Relaxed structures: Fm-3m Ag(111) on C2/m AlNbO4(110)

11 cells of Ag(111) on 2 of AlNbO4(110), with [21-3] along [1-12]; the film is strained by +1.0% and −2.2% in the plane and +0.6% along its normal. The learned potential PET-MAD placed the film on the substrate, for up to three pairs of terminations. DFT then relaxed up to 6 Å on each side of the interface, with the rest of the substrate held and the rest of the film rigid, and the same atoms of each slab alone.

The strained slab of Fm-3m Ag(111) alone (Ag55), relaxed in r2SCAN+rVV10:
55
Lattice="-4.4462 6.1866 0 -8.2298 -6.1866 0 0 0 23.04" pbc="T T F"
Ag -7.899 -5.232 6.785
Ag -7.615 -2.42 6.785
Ag -4.967 -1.295 6.785
Ag -9.98 -0.733 6.785
Ag -2.318 -0.17 6.785
Ag -7.332 0.392 6.785
Ag -4.683 1.517 6.785
Ag -9.697 2.08 6.785
Ag -2.034 2.642 6.785
Ag -7.048 3.205 6.785
Ag -4.399 4.329 6.785
Ag -6.894 -3.912 9.164
Ag -4.245 -2.787 9.164
Ag -9.259 -2.225 9.164
Ag -6.61 -1.1 9.164
Ag -11.623 -0.538 9.164
Ag -3.961 0.025 9.164
Ag -8.975 0.587 9.164
Ag -1.312 1.15 9.164
Ag -6.326 1.712 9.164
Ag -3.677 2.837 9.164
Ag -6.042 4.524 9.164
Ag -8.535 -3.714 11.519
Ag -5.886 -2.589 11.519
Ag -10.9 -2.026 11.519
Ag -3.237 -1.464 11.519
Ag -8.251 -0.902 11.519
Ag -0.589 -0.339 11.519
Ag -5.602 0.223 11.519
Ag -10.616 0.786 11.519
Ag -2.954 1.348 11.519
Ag -7.967 1.91 11.519
Ag -5.319 3.035 11.519
Ag -7.81 -5.201 13.875
Ag -7.527 -2.389 13.875
Ag -4.878 -1.264 13.875
Ag -9.892 -0.702 13.875
Ag -2.229 -0.139 13.875
Ag -7.243 0.423 13.875
Ag -4.594 1.548 13.875
Ag -9.608 2.11 13.875
Ag -1.946 2.673 13.875
Ag -6.959 3.235 13.875
Ag -4.311 4.36 13.875
Ag -6.805 -3.882 16.255
Ag -4.156 -2.757 16.255
Ag -9.17 -2.195 16.255
Ag -6.521 -1.07 16.255
Ag -11.535 -0.508 16.255
Ag -3.873 0.055 16.255
Ag -8.886 0.617 16.255
Ag -1.224 1.18 16.255
Ag -6.238 1.742 16.255
Ag -3.589 2.867 16.255
Ag -5.954 4.554 16.255
